Relaxed structures from a DFT study of interstitial O in a stack of amorphous Al2O3 between W(110) electrodes with 6.2 more O per nm²

They can include metastable forms and reference structures, such as a clean host or a free molecule. Learned potentials proposed many of the starting structures, and made any amorphous part.

A periodic cell (Al66O114W80), relaxed in r2SCAN:
260
Lattice="10.3903 0 0 -0.9665 10.9352 0 0.2203 -0.4904 27.9733" pbc="T T T"
W 0.674 0.259 0.014
W 0.195 5.757 0.011
W 5.209 6.964 0.044
W 5.058 9.608 0.013
W 2.447 10.28 0.012
W 3.154 2.244 0.117
W 0.535 2.867 0.077
W 5.678 4.168 0.093
W 2.671 7.648 0.08
W 4.62 0.49 2.207
W 1.971 1.183 2.238
W 9.665 1.891 2.188
W 7.047 2.529 2.222
W 4.352 3.24 2.233
W 1.691 3.949 2.189
W 9.425 4.625 2.174
W 6.784 5.267 2.195
W 1.454 6.677 2.203
W 9.217 7.346 2.188
W 6.549 8.002 2.159
W 1.23 9.401 2.186
W 8.968 10.073 2.154
W 6.287 10.726 2.169
W 4.115 5.964 2.259
W 3.882 8.698 2.264
W 0.727 0.163 4.437
W 8.473 0.841 4.441
W 0.488 2.901 4.449
W 0.235 5.631 4.434
W 7.979 6.309 4.426
W -0.006 8.377 4.431
W 7.736 9.046 4.412
W 5.077 9.725 4.443
W 5.801 1.526 4.463
W 3.149 2.2 4.462
W 8.213 3.586 4.451
W 5.579 4.253 4.472
W 2.908 4.944 4.46
W 5.332 6.977 4.466
W 2.649 7.687 4.465
W 2.411 10.415 4.48
W 9.19 7.346 6.632
W 6.509 8.014 6.641
W 6.279 10.779 6.642
W 4.601 0.51 6.737
W 9.658 1.893 6.694
W 7.038 2.562 6.7
W 4.346 3.231 6.707
W 1.667 3.92 6.67
W 9.427 4.619 6.701
W 4.102 5.976 6.705
W 1.45 6.646 6.659
W 3.847 8.711 6.7
W 1.219 9.413 6.722
W 8.936 10.11 6.676
W 1.936 1.181 6.751
W 6.779 5.277 6.759
W 7.773 9.104 8.749
W 2.828 4.894 8.846
W -0.093 8.326 8.762
W 5.237 9.738 8.797
W 8.419 0.987 8.907
W 5.716 1.548 8.929
W 3.127 2.231 8.853
W 5.588 4.156 8.905
W 0.135 5.728 8.894
W 7.962 6.453 8.901
W 5.295 7.12 8.906
W 2.571 7.695 8.922
W 0.686 0.23 9.014
W 0.47 2.873 9.002
W 8.207 3.686 9.036
W 2.384 10.318 9.09
O 4.42 5.242 10.149
O 1.806 6.103 10.108
O 6.741 0.413 10.248
O 9.25 9.482 10.189
O 2.108 3.473 10.268
O 10.07 4.217 10.343
O 4.166 1.193 10.427
O 9.986 1.39 10.42
O 6.718 6.646 10.404
O 1.966 -0.166 10.497
O 7.033 3.851 10.574
O 2.639 8.897 10.78
Al 4.331 8.351 11.054
Al 1.066 4.309 11.698
Al 4.255 5.29 11.899
Al 1.148 9.61 11.864
Al 8.735 9.616 11.92
Al 6.869 -0.024 11.95
O 8.575 -0.025 12.158
O 4.897 6.931 12.159
Al 6.804 6.883 12.232
O 8.214 8.003 12.171
O 5.29 9.291 12.214
Al 4.021 1.128 12.253
Al 9.762 1.504 12.362
O 0.672 7.959 12.376
O 0.782 2.719 12.531
Al 7.204 3.949 12.508
O 5.358 4.148 12.534
O 2.639 5.257 12.517
O 7.946 5.567 12.579
O 0.281 5.562 12.662
O 8.3 2.536 12.759
Al 9.403 6.743 12.77
O -0.327 10.377 12.767
O 2.332 10.534 12.815
O 5.694 0.867 12.911
Al 1.728 6.711 13.121
O 3.449 2.548 13.151
O 3.181 8.058 13.69
Al 4.975 8.263 13.727
Al 1.833 2.527 13.95
O 6.411 7.249 14.065
O 9.838 1.142 14.196
Al 4.895 3.419 14.173
Al 2.391 9.528 14.32
O 6.748 3.727 14.357
O 9.252 7.277 14.49
Al 8.368 2.086 14.561
Al 5.672 0.368 14.692
Al 0.698 -0.095 14.756
O 2.014 1.111 14.946
O 1.499 6.554 14.936
O 0.79 9.233 14.913
O 5.395 9.596 14.85
O 4.839 1.962 15.237
O 1.379 3.743 15.179
O 4.061 4.632 15.248
Al 7.684 7.257 15.295
O 7.149 1.115 15.42
O 3.201 10.575 15.371
Al 0.238 7.679 15.536
O 8.9 3.406 15.624
Al 2.37 5.151 15.554
Al 7.415 4.31 15.896
Al 3.396 1.113 16.207
Al 0.061 3.524 16.449
O 7.869 5.908 16.388
O 7.414 8.628 16.372
O -0.816 10.516 16.404
Al 5.751 9.159 16.572
Al 6.141 1.837 16.809
O 6.13 3.621 16.859
Al 4.464 4.285 17.108
O -0.576 7.756 17.13
O 4.483 8.11 17.079
O 2.775 5.523 17.239
O 0.19 5.086 17.272
Al 8.788 9.256 17.327
O 3.506 2.831 17.387
O 4.881 0.775 17.462
O 0.121 2.251 17.521
O 2.364 0.548 17.637
Al 0.574 0.668 17.956
Al 9.128 6.106 17.956
O 7.367 1.689 18.053
Al 3.784 6.853 18.096
O 5.703 10.032 18.103
O 5.176 5.635 18.157
O 2.503 8.339 18.462
O 8.428 10.493 18.528
Al 3.642 1.328 18.627
Al 1.526 5.28 18.61
Al 3.963 9.514 18.611
O 8.211 4.566 18.655
Al 7.819 0.221 18.957
O 7.869 6.939 19.093
Al 7.782 2.949 19.211
Al 6.613 5.375 19.23
O 0.288 6.433 19.325
Al 1.096 8.079 19.5
O 2.975 6.088 19.582
O 4.184 -0.141 19.724
O 0.962 1.072 19.812
O 6.143 3.563 19.761
O -0.036 9.286 19.82
O 1.039 4.098 19.861
O 4.64 8.31 19.945
O 3.422 2.452 20.009
O 8.586 1.71 20.14
Al 1.666 2.552 20.369
O 7.244 -0.309 20.659
Al 3.436 7.252 20.799
Al 0.929 -0.32 20.885
Al 4.873 3.114 20.935
Al -0.102 5.234 20.863
Al 7.894 7.14 20.863
O 6.492 5.997 20.983
O 1.867 7.989 21.163
Al 5.578 9.127 21.241
Al 4.051 0.073 21.467
Al 8.418 0.719 21.532
O 9.099 4.125 21.467
O 9.486 6.8 21.558
O 3.998 4.481 21.773
O 4.905 1.591 21.942
O 7.199 8.482 21.856
O 9.86 -0.256 21.952
O 2.304 0.16 22.012
O 1.188 5.572 22.101
O 1.698 2.741 22.165
O 4.085 9.661 22.181
O 4.33 7.074 22.326
O 6.235 3.756 22.385
Al 2.377 4.354 22.442
Al 5.418 5.517 22.368
Al 0.727 7.329 22.374
Al 7.981 3.516 22.556
O 7.689 1.742 22.764
Al 8.492 9.157 23.081
O -0.107 8.666 23.217
Al 5.966 2.047 23.301
Al 1.572 1.313 23.378
Al 3.644 8.418 23.488
O 2.119 7.304 23.852
O 5.944 5.852 24.079
O 0.061 2.151 24.243
O 2.649 4.508 24.205
O 7.61 10.403 24.202
O 5.751 0.528 24.305
O 3.118 1.64 24.294
O 8.094 3.852 24.331
O 8.106 7.768 24.312
O 5.283 8.66 24.407
O 2.574 9.673 24.413
O 0.984 -0.067 24.507
O 5.342 3.139 24.676
O -0.035 5.352 24.689
Al 0.814 9.247 24.718
Al 5.966 10.283 24.835
Al 4.104 0.309 24.905
Al 9.761 3.63 24.93
Al 1.691 5.909 24.852
Al 6.471 7.358 24.876
Al 3.597 3.218 24.966
Al 9.787 0.571 25.087
Al 6.535 4.497 25.18
Al 9.201 6.686 25.246
O 0.204 7.733 25.643
O 7.742 5.812 25.902
O 8.695 1.564 26.207
O 2.817 3.049 26.54
O 6.888 -0.354 26.625
O 5.196 4.907 26.556
O 2.168 5.765 26.584
O 8.795 10.185 26.596
O 4.27 0.506 26.67
O 10.17 3.623 26.702
O 6.356 7.898 26.65
O 1.092 9.67 26.673
W 0.203 7.881 27.688
W 8.351 2.924 27.847
W 8.632 0.349 27.886
W 3.209 4.481 27.934
W 8.24 5.783 27.902
W 5.945 1.011 27.963
W 8.089 8.426 27.968

A periodic cell (Al66O114W80), relaxed in r2SCAN:
260
Lattice="10.3903 0 0 -0.9665 10.9352 0 0.2203 -0.4904 27.9733" pbc="T T T"
W 0.665 0.258 0
W 0.183 5.727 0.009
W 5.22 6.956 0.04
W 5.06 9.603 0.012
W 3.168 2.228 0.129
W 0.547 2.853 0.065
W 5.682 4.165 0.085
W 2.681 7.645 0.078
W 8.972 10.07 2.142
W 4.627 0.481 2.204
W 1.979 1.171 2.233
W 9.673 1.883 2.184
W 7.056 2.53 2.216
W 4.362 3.233 2.238
W 1.703 3.939 2.192
W 9.436 4.62 2.17
W 6.791 5.262 2.194
W 1.466 6.664 2.199
W 9.222 7.342 2.176
W 6.559 8.002 2.152
W 1.236 9.39 2.18
W 6.296 10.721 2.158
W 4.127 5.959 2.256
W 3.89 8.692 2.259
W 0.74 0.156 4.434
W 8.487 0.837 4.433
W 0.501 2.895 4.447
W 8.226 3.583 4.446
W 0.25 5.629 4.432
W 7.993 6.307 4.42
W 0.007 8.373 4.426
W 7.747 9.044 4.404
W 5.09 9.722 4.439
W 5.814 1.521 4.457
W 3.161 2.194 4.461
W 5.59 4.252 4.47
W 2.919 4.94 4.46
W 5.342 6.976 4.46
W 2.663 7.682 4.466
W 2.424 10.409 4.479
W 9.204 7.348 6.628
W 6.526 8.017 6.633
W 6.298 10.778 6.633
W 4.616 0.507 6.736
W 9.677 1.89 6.691
W 7.052 2.562 6.688
W 4.358 3.229 6.701
W 1.68 3.919 6.669
W 9.44 4.622 6.695
W 6.788 5.28 6.748
W 4.116 5.975 6.709
W 1.461 6.646 6.666
W 3.856 8.708 6.707
W 1.235 9.413 6.722
W 8.957 10.109 6.672
W 1.954 1.177 6.752
W 7.795 9.109 8.747
W 3.144 2.227 8.847
W 2.829 4.89 8.848
W -0.069 8.332 8.768
W 5.259 9.748 8.787
W 8.444 0.989 8.898
W 5.737 1.559 8.915
W 5.603 4.164 8.894
W 0.138 5.73 8.9
W 7.975 6.457 8.891
W 5.322 7.123 8.896
W 2.567 7.686 8.936
W 0.723 0.226 9.035
W 0.483 2.872 8.999
W 8.221 3.686 9.003
W 2.389 10.308 9.114
O 6.775 0.454 10.249
O 4.428 5.234 10.155
O 1.79 6.041 10.174
O 9.279 9.49 10.208
O 2.131 3.465 10.28
O 10.071 4.215 10.347
O 4.197 1.192 10.443
O 10.008 1.384 10.44
O 6.735 6.641 10.425
O 1.997 -0.149 10.568
O 7.036 3.868 10.569
O 2.662 8.896 10.844
Al 4.377 8.396 10.988
Al 1.08 4.373 11.626
Al 6.897 -0.005 11.925
Al 4.268 5.337 11.886
Al 1.215 9.605 11.903
Al 8.759 9.638 11.912
O 8.597 -0.008 12.198
Al 4.045 1.113 12.232
Al 6.832 6.898 12.212
O 4.908 6.978 12.174
O 8.232 8.028 12.2
O 5.284 9.331 12.214
Al 9.767 1.561 12.308
Al 7.222 3.976 12.414
O 0.695 7.975 12.447
O 0.793 2.773 12.507
O 5.378 4.207 12.549
O 2.688 5.274 12.607
O 7.965 5.586 12.633
O 8.314 2.57 12.713
O 0.307 5.577 12.689
Al 9.433 6.775 12.773
O -0.302 10.343 12.83
O 5.727 0.896 12.93
O 2.387 10.54 12.923
Al 1.747 6.722 13.143
O 3.493 2.531 13.179
Al 4.977 8.256 13.664
O 3.201 8.058 13.804
Al 1.835 2.548 13.889
Al 4.92 3.41 14.118
O 6.412 7.272 14.078
O 9.853 1.202 14.172
O 6.779 3.653 14.332
Al 2.458 9.541 14.429
Al 8.361 2.136 14.495
O 9.26 7.341 14.506
Al 0.676 -0.102 14.679
Al 5.713 0.379 14.675
O 5.358 9.601 14.825
O 2.005 1.115 14.895
O 1.499 6.558 14.978
O 0.849 9.268 15.006
O 1.446 3.717 15.199
O 4.11 4.641 15.23
O 4.854 1.95 15.283
Al 7.681 7.315 15.286
O 7.171 1.136 15.429
Al 2.403 5.159 15.497
Al 0.249 7.706 15.548
O 8.923 3.43 15.597
O 3.27 10.592 15.57
Al 7.465 4.376 15.799
Al 3.314 1.111 16.115
O 9.513 10.52 16.348
Al 0.075 3.546 16.413
O 7.883 5.951 16.366
O 7.328 8.649 16.416
Al 5.659 9.195 16.538
Al 6.194 1.974 16.74
O 6.178 3.732 16.8
Al 4.57 4.44 17.025
O 9.784 7.781 17.132
O 0.193 5.103 17.242
O 2.822 5.395 17.232
O 4.477 8.099 17.161
O 3.645 2.816 17.294
Al 8.74 9.255 17.304
O 2.345 0.517 17.515
O 0.194 2.273 17.495
O 4.571 1.706 17.726
Al 0.498 0.642 17.842
Al 9.111 6.122 17.949
O 5.391 10.278 17.949
O 7.306 1.754 18.057
Al 3.752 6.804 18.123
O 5.197 5.682 18.162
O 2.436 8.255 18.422
O 8.329 10.524 18.46
O 8.213 4.58 18.643
Al 1.476 5.267 18.601
Al 3.911 9.347 18.633
Al 7.721 0.26 18.934
Al 3.212 1.07 18.925
O 7.853 6.954 19.099
Al 6.628 5.393 19.247
Al 7.782 2.983 19.267
O 0.236 6.423 19.297
Al 1.03 8.05 19.485
O 2.935 6.035 19.569
O 4.096 -0.254 19.708
O 1.216 1.037 19.709
O 6.123 3.597 19.74
O -0.032 9.345 19.704
O 0.939 4.075 19.812
O 4.603 8.25 19.928
O 3.356 2.502 19.97
O 8.56 1.639 20.096
Al 1.626 2.613 20.419
O 6.226 10.543 20.594
Al 3.388 7.182 20.82
Al 0.945 -0.343 20.877
Al 4.851 3.13 20.923
Al -0.166 5.216 20.86
Al 7.885 7.134 20.883
O 6.489 5.994 20.985
O 1.823 7.96 21.117
Al 5.556 9.033 21.275
O 8.993 4.083 21.359
Al 4.052 0.017 21.515
Al 8.369 0.65 21.511
O 9.476 6.785 21.546
O 3.953 4.49 21.775
O 9.858 -0.265 21.878
O 4.881 1.566 21.875
O 7.205 8.474 21.866
O 2.303 0.154 21.985
O 1.155 5.534 22.045
O 1.663 2.751 22.18
O 4.071 9.617 22.166
O 6.191 3.728 22.337
O 4.383 7.093 22.277
Al 5.413 5.498 22.382
Al 0.739 7.295 22.401
Al 7.941 3.494 22.549
Al 2.352 4.369 22.526
O 7.635 1.716 22.693
Al 8.508 9.139 23.125
O -0.084 8.665 23.199
Al 5.92 2.022 23.286
Al 1.543 1.318 23.417
Al 3.661 8.384 23.52
O 2.174 7.234 23.744
O 5.942 5.825 24.062
O 0.035 2.14 24.218
O 7.595 10.415 24.151
O 5.728 0.487 24.258
O 3.108 1.637 24.283
O 8.065 3.819 24.3
O 2.599 4.528 24.259
O 8.16 7.781 24.353
O 5.313 8.62 24.379
O 2.57 9.651 24.396
O 0.956 -0.085 24.468
O 5.307 3.123 24.638
O -0.084 5.33 24.672
Al 0.811 9.244 24.756
Al 5.961 10.256 24.835
Al 4.09 0.296 24.916
Al 9.73 3.614 24.941
Al 1.6 6.012 24.936
Al 6.527 7.297 24.917
Al 3.569 3.232 25.003
Al 9.771 0.563 25.105
Al 6.518 4.465 25.216
Al 9.228 6.697 25.383
O 0.418 7.593 25.578
O 7.668 5.838 25.866
O 8.675 1.573 26.176
O 5.139 4.88 26.54
O 6.882 -0.355 26.606
O 2.778 3.017 26.558
O 2.183 5.743 26.61
O 6.35 7.918 26.644
O 1.051 9.677 26.634
O 8.78 10.191 26.555
O 4.27 0.497 26.657
O 10.197 3.597 26.683
W 8.358 2.933 27.84
W 0.242 7.86 27.751
W 8.639 0.357 27.873
W 3.221 4.471 27.942
W 8.218 5.776 27.906
W 8.115 8.431 27.927
W 5.952 1.01 27.959
W 2.657 9.773 27.966

A periodic cell (Al66O114W80), relaxed in r2SCAN:
260
Lattice="10.3903 0 0 -0.9665 10.9352 0 0.2203 -0.4904 27.9733" pbc="T T T"
W 0.675 0.253 0.012
W 0.201 5.75 0.011
W 5.214 6.959 0.041
W 5.061 9.605 0.01
W 2.45 10.274 0.008
W 3.154 2.239 0.111
W 0.531 2.857 0.083
W 5.681 4.163 0.088
W 2.675 7.642 0.079
W 4.62 0.482 2.205
W 1.972 1.174 2.238
W 9.665 1.881 2.187
W 7.047 2.521 2.221
W 4.353 3.231 2.231
W 1.693 3.941 2.19
W 9.425 4.617 2.176
W 6.784 5.259 2.194
W 1.455 6.67 2.203
W 9.218 7.338 2.188
W 6.551 7.994 2.157
W 1.232 9.393 2.184
W 8.969 10.065 2.152
W 6.288 10.719 2.167
W 4.117 5.956 2.258
W 3.883 8.69 2.262
W 0.726 0.153 4.437
W 8.472 0.83 4.441
W 0.486 2.89 4.449
W 8.211 3.575 4.45
W 0.233 5.622 4.433
W 7.977 6.299 4.426
W -0.006 8.367 4.431
W 7.735 9.036 4.412
W 5.076 9.716 4.442
W 5.799 1.516 4.463
W 3.148 2.189 4.46
W 5.577 4.243 4.471
W 2.906 4.934 4.458
W 5.331 6.968 4.465
W 2.648 7.678 4.464
W 2.411 10.405 4.48
W 9.184 7.336 6.633
W 6.505 8.004 6.641
W 6.274 10.767 6.643
W 4.595 0.499 6.741
W 9.654 1.878 6.692
W 7.032 2.55 6.7
W 4.342 3.217 6.706
W 1.663 3.906 6.667
W 9.419 4.608 6.7
W 4.097 5.966 6.701
W 1.443 6.637 6.659
W 3.841 8.703 6.703
W 1.214 9.403 6.725
W 8.932 10.098 6.681
W 1.933 1.165 6.752
W 6.773 5.265 6.759
W 2.819 4.877 8.836
W -0.1 8.32 8.77
W 7.766 9.092 8.754
W 5.229 9.727 8.799
W 8.409 0.976 8.909
W 5.708 1.535 8.934
W 3.117 2.214 8.857
W 5.578 4.146 8.901
W 0.123 5.719 8.882
W 7.948 6.444 8.905
W 5.281 7.104 8.91
W 2.564 7.693 8.92
W 0.693 0.21 9.04
W 0.458 2.845 8.988
W 8.192 3.667 9.04
W 2.361 10.312 9.122
O 4.414 5.264 10.124
O 1.798 6.103 10.077
O 9.236 9.473 10.198
O 6.735 0.401 10.255
O 2.08 3.452 10.257
O 10.037 4.181 10.309
O 4.15 1.166 10.437
O 9.955 1.369 10.424
O 6.704 6.639 10.408
O 7.015 3.835 10.582
O 0.987 10.745 10.557
O 2.641 8.896 10.805
Al 4.325 8.343 11.059
Al 1.027 4.255 11.676
Al 4.208 5.297 11.872
Al 1.173 9.575 11.93
Al 8.735 9.591 11.935
Al 6.855 -0.022 11.963
O 8.568 -0.045 12.164
O 4.866 6.926 12.161
Al 6.766 6.887 12.242
O 8.196 7.98 12.159
O 5.284 9.29 12.211
Al 3.982 1.121 12.266
Al 9.696 1.498 12.372
O 2.579 5.211 12.432
O 0.684 7.921 12.387
O 0.714 2.682 12.527
Al 7.13 3.938 12.524
O 5.282 4.135 12.512
O 0.193 5.517 12.574
O 7.877 5.554 12.615
O 8.226 2.51 12.794
Al 9.349 6.713 12.797
O -0.334 10.307 12.831
O 5.671 0.879 12.917
O 2.349 10.514 12.902
O 3.365 2.547 13.118
Al 1.643 6.593 13.104
Al 4.971 8.304 13.748
O 3.218 8.06 13.807
Al 1.771 2.502 13.949
O 6.4 7.301 14.074
O 9.789 1.103 14.218
Al 4.784 3.483 14.173
O 6.643 3.761 14.355
Al 2.419 9.498 14.424
O 9.226 7.312 14.496
Al 8.337 2.066 14.588
Al 5.623 0.437 14.695
Al 0.67 -0.164 14.758
O 1.374 6.399 14.831
O 5.405 9.684 14.826
O 1.986 1.053 14.924
O 0.814 9.189 14.988
O 4.688 1.991 15.192
O 1.313 3.675 15.182
O 3.983 4.704 15.279
Al 7.665 7.313 15.317
O 7.058 1.185 15.485
O 3.24 10.549 15.529
O 8.827 3.417 15.607
Al 0.271 7.59 15.55
Al 7.367 4.367 15.849
Al 2.237 5.11 15.814
Al 3.34 1.047 16.164
Al -0.003 3.488 16.439
O 7.829 5.942 16.372
O 7.374 8.686 16.408
O 9.563 10.493 16.432
Al 5.746 9.323 16.561
O 6.06 3.706 16.839
Al 6.144 1.948 16.886
Al 4.482 4.471 17.071
O 2.396 6.347 17.088
O 9.794 7.741 17.123
O 0.171 5.049 17.214
O 4.521 8.31 17.209
Al 8.781 9.225 17.372
O 4.61 1.434 17.526
O -0.042 2.224 17.532
O 2.824 4.019 17.5
O 2.298 0.672 17.602
Al 0.479 0.669 17.944
Al 9.188 6.119 17.963
Al 3.684 7.006 18.042
O 5.575 10.338 18.025
O 7.371 1.829 18.101
O 5.152 5.806 18.064
Al 1.687 5.196 18.479
O 8.375 10.504 18.537
O 8.195 4.65 18.642
O 2.561 8.472 18.64
Al 4.073 9.463 18.703
Al 3.492 1.138 18.804
Al 7.813 0.34 18.976
O 7.881 7.02 19.073
Al 6.588 5.488 19.172
Al 7.819 3.063 19.291
O 0.315 6.404 19.28
O 3.038 6.111 19.547
Al 1.101 8.037 19.515
O 6.121 3.661 19.731
O 4.242 -0.152 19.757
O 1.025 1.052 19.786
O 1.036 4.117 19.838
O -0.023 9.283 19.786
O 3.389 2.477 19.941
O 4.749 8.343 20
O 8.601 1.733 20.148
Al 1.636 2.586 20.348
O 7.259 -0.284 20.666
Al -0.085 5.251 20.788
Al 7.911 7.168 20.848
Al 3.466 7.276 20.766
Al 0.953 -0.34 20.88
Al 4.853 3.149 20.877
O 6.487 6.052 20.956
O 1.876 7.965 21.184
O 9.039 4.154 21.346
Al 5.631 9.153 21.305
Al 4.085 0.07 21.517
Al 8.445 0.734 21.545
O 9.501 6.815 21.531
O 3.989 4.485 21.757
O 9.893 -0.236 21.948
O 4.908 1.624 21.901
O 7.242 8.506 21.879
O 2.33 0.149 22
O 1.695 2.731 22.145
O 1.155 5.548 22.103
O 4.114 9.675 22.207
Al 5.421 5.534 22.343
O 4.332 7.083 22.318
O 6.244 3.785 22.361
Al 2.368 4.355 22.428
Al 0.732 7.307 22.383
Al 7.99 3.557 22.526
O 7.7 1.777 22.747
Al 8.521 9.164 23.1
O -0.089 8.663 23.219
Al 5.972 2.078 23.271
Al 1.574 1.312 23.371
Al 3.648 8.402 23.49
O 2.132 7.288 23.856
O 5.955 5.867 24.061
O 0.068 2.155 24.239
O 2.647 4.499 24.192
O 7.616 10.422 24.186
O 5.759 0.546 24.279
O 3.13 1.638 24.274
O 8.11 3.876 24.301
O 8.125 7.782 24.332
O 5.299 8.668 24.398
O 2.584 9.672 24.409
O 0.988 -0.067 24.496
O 5.35 3.153 24.652
O -0.031 5.352 24.7
Al 0.824 9.248 24.726
Al 5.971 10.299 24.824
Al 4.116 0.311 24.899
Al 9.763 3.631 24.933
Al 1.697 5.899 24.855
Al 6.484 7.365 24.874
Al 3.606 3.219 24.951
Al 9.796 0.578 25.09
Al 6.54 4.511 25.163
Al 9.211 6.689 25.27
O 0.224 7.729 25.645
O 7.741 5.81 25.898
O 8.693 1.567 26.199
O 2.841 3.046 26.527
O 5.21 4.906 26.547
O 6.888 -0.355 26.615
O 2.174 5.754 26.584
O 6.356 7.893 26.649
O 8.8 10.189 26.584
O 4.275 0.504 26.662
O 10.175 3.615 26.703
O 1.097 9.673 26.668
W 0.209 7.875 27.692
W 8.352 2.92 27.847
W 8.633 0.344 27.88
W 3.211 4.47 27.931
W 8.244 5.774 27.902
W 5.947 1.006 27.961
W 8.092 8.42 27.964
